Relaxed structures from a DFT study of interstitial H in GaP (F-43m)

They can include metastable forms, forms that only their symmetry keeps from distorting, and reference structures, such as a clean host or a free molecule. Many lattices were held, and may come from another functional. Learned potentials proposed many of the starting structures, and made any amorphous part.

A supercell with the defect (108 Ga, 1 H and 108 P atoms, charge +1), relaxed in r2SCAN:
217
Lattice="0 0 16.3558 0 16.3559 0 -16.3559 0 0" pbc="T T T"
Ga -10.904 0.001 0.001
Ga -5.456 0.007 0.006
Ga 0 0 0.002
Ga -13.629 2.727 0
Ga -8.181 2.725 0.003
Ga -2.727 2.728 0.002
Ga -5.455 5.446 0.006
Ga -16.354 5.451 0.001
Ga -10.905 5.45 0.002
Ga -13.629 8.175 0.003
Ga -8.183 8.173 0.005
Ga -2.723 8.152 0.025
Ga -16.349 10.899 0.006
Ga -10.909 10.901 0.006
Ga -5.459 10.896 0.021
Ga -13.627 13.629 0.002
Ga -8.202 13.632 0.024
Ga -2.728 13.628 0.009
P -14.992 1.363 1.36
P -9.541 1.362 1.364
P -4.088 1.365 1.363
P -12.267 4.088 1.364
P -6.818 4.085 1.366
P -1.362 4.089 1.362
P -14.993 6.814 1.364
P -9.544 6.811 1.367
P -4.094 6.802 1.376
P -12.27 9.538 1.366
P -6.822 9.533 1.373
P -1.363 9.539 1.364
P -14.99 12.267 1.364
P -9.553 12.262 1.375
P -4.09 12.265 1.366
P -12.266 14.993 1.362
P -6.816 14.993 1.364
P -1.362 14.993 1.363
Ga -13.626 0.003 2.722
Ga -8.179 0.002 2.726
Ga -2.725 0.003 2.724
Ga -16.352 2.729 2.722
Ga -10.903 2.727 2.726
Ga -5.453 2.726 2.727
Ga -2.723 5.448 2.73
Ga -13.628 5.452 2.725
Ga -8.18 5.45 2.728
Ga -16.354 8.177 2.727
Ga -10.905 8.176 2.728
Ga -5.455 8.172 2.731
Ga -13.629 10.902 2.727
Ga -8.183 10.901 2.731
Ga -2.725 10.901 2.727
Ga -16.352 13.631 2.724
Ga -10.907 13.631 2.729
Ga -5.454 13.63 2.726
P -12.265 1.364 4.087
P -6.816 1.363 4.088
P -1.361 1.367 4.082
P -14.992 4.091 4.087
P -9.541 4.088 4.09
P -4.092 4.093 4.085
P -12.267 6.814 4.09
P -6.818 6.812 4.092
P -1.362 6.816 4.089
P -14.993 9.539 4.089
P -9.543 9.538 4.092
P -4.088 9.539 4.087
P -12.263 12.264 4.086
P -6.817 12.267 4.087
P -1.36 12.267 4.085
P -14.988 14.995 4.083
P -9.539 14.994 4.088
P -4.089 14.996 4.084
Ga -16.346 0.01 5.439
Ga -10.9 0.003 5.448
Ga -5.454 0 5.445
Ga -13.625 2.73 5.447
Ga -2.719 2.74 5.437
Ga -16.352 5.456 5.449
Ga -2.727 8.177 5.45
Ga -5.459 10.897 5.442
Ga -0.001 10.902 5.446
Ga -13.615 13.636 5.437
Ga -8.179 13.629 5.449
Ga -2.72 13.636 5.438
Ga -8.178 2.727 5.451
Ga -10.903 5.452 5.451
Ga -5.453 5.452 5.452
Ga -13.629 8.178 5.451
Ga -8.181 8.175 5.452
Ga -10.904 10.902 5.452
P -14.988 1.368 6.81
P -9.538 1.363 6.814
P -4.098 1.388 6.79
P -12.265 4.091 6.814
P -6.817 4.09 6.814
P -1.361 4.095 6.81
P -14.992 6.818 6.815
P -9.542 6.814 6.816
P -4.089 6.815 6.813
P -12.266 9.539 6.815
P -6.815 9.54 6.814
P -1.363 9.542 6.816
P -14.968 12.258 6.791
P -9.541 12.267 6.813
P -4.088 12.268 6.796
P -12.26 14.995 6.81
P -6.814 14.993 6.815
P -1.356 15.001 6.801
Ga -2.712 0.053 8.125
Ga -16.302 13.646 8.124
Ga -13.616 0.011 8.167
Ga -8.18 0 8.178
Ga -16.345 2.739 8.168
Ga -10.9 2.729 8.174
Ga -5.455 2.733 8.178
Ga -13.627 5.456 8.174
Ga -8.179 5.451 8.176
Ga -2.725 5.454 8.175
Ga -10.904 8.177 8.176
Ga -5.456 8.172 8.172
Ga 0 8.177 8.178
Ga -13.623 10.901 8.179
Ga -8.183 10.9 8.171
Ga -2.746 10.902 8.155
Ga -10.902 13.631 8.175
Ga -5.455 13.61 8.155
P -12.26 1.368 9.539
P -6.815 1.364 9.54
P -1.356 1.377 9.533
P -14.988 4.095 9.539
P -9.54 4.09 9.54
P -4.089 4.093 9.538
P -12.266 6.816 9.54
P -6.816 6.814 9.54
P -1.362 6.815 9.541
P -14.993 9.541 9.541
P -9.542 9.539 9.541
P -4.086 9.536 9.54
P -1.307 12.248 9.488
P -12.262 12.267 9.538
P -6.82 12.27 9.54
P -14.977 15.001 9.533
P -9.541 14.993 9.54
P -4.111 15.048 9.488
Ga -2.384 13.974 10.566
Ga -10.902 0.003 10.903
Ga -5.456 0.026 10.924
Ga -16.302 0.054 10.888
Ga -13.616 2.74 10.898
Ga -8.18 2.729 10.905
Ga -2.72 2.741 10.898
Ga -10.908 5.448 10.902
Ga -16.352 5.454 10.903
Ga -5.455 5.451 10.903
Ga -13.627 8.176 10.905
Ga -8.204 8.152 10.901
Ga -2.728 8.167 10.906
Ga -5.535 10.82 10.871
Ga -16.331 10.901 10.925
Ga -10.904 10.901 10.903
Ga -13.615 13.636 10.898
Ga -8.189 13.628 10.905
H -3.482 12.868 11.639
P -14.968 1.387 12.276
P -9.541 1.365 12.266
P -4.088 1.384 12.265
P -12.264 4.092 12.27
P -6.818 4.091 12.267
P -1.36 4.093 12.267
P -14.991 6.814 12.267
P -9.554 6.801 12.272
P -4.091 6.811 12.269
P -12.264 9.538 12.267
P -6.855 9.499 12.284
P -1.362 9.535 12.264
P -14.972 12.268 12.266
P -9.544 12.265 12.269
P -12.262 14.995 12.267
P -6.819 14.994 12.262
P -1.307 15.05 12.291
P -4.296 12.056 12.472
Ga -13.623 -0.001 13.632
Ga -8.183 0.006 13.633
Ga -2.748 0.026 13.634
Ga -10.904 2.726 13.631
Ga -5.459 2.737 13.637
Ga 0 2.733 13.632
Ga -8.184 5.446 13.633
Ga -13.629 5.451 13.632
Ga -2.725 5.451 13.633
Ga -16.349 8.172 13.634
Ga -10.909 8.172 13.633
Ga -5.46 8.155 13.638
Ga -13.619 10.896 13.637
Ga -8.199 10.895 13.637
Ga -16.331 13.608 13.634
Ga -10.904 13.63 13.632
Ga -2.693 10.822 13.71
Ga -5.531 13.662 13.708
P -12.266 1.363 14.995
P -6.815 1.364 14.993
P -1.362 1.363 14.993
P -14.992 4.09 14.995
P -9.544 4.085 14.996
P -4.089 4.091 14.995
P -12.27 6.812 14.996
P -6.823 6.804 15.002
P -1.363 6.814 14.994
P -14.991 9.54 14.994
P -9.551 9.533 15.001
P -4.105 9.502 15.032
P -12.265 12.267 14.995
P -6.852 12.251 15.03
P -1.362 12.269 14.998
P -14.993 14.993 14.993
P -9.541 14.993 14.994
P -4.086 14.994 14.997
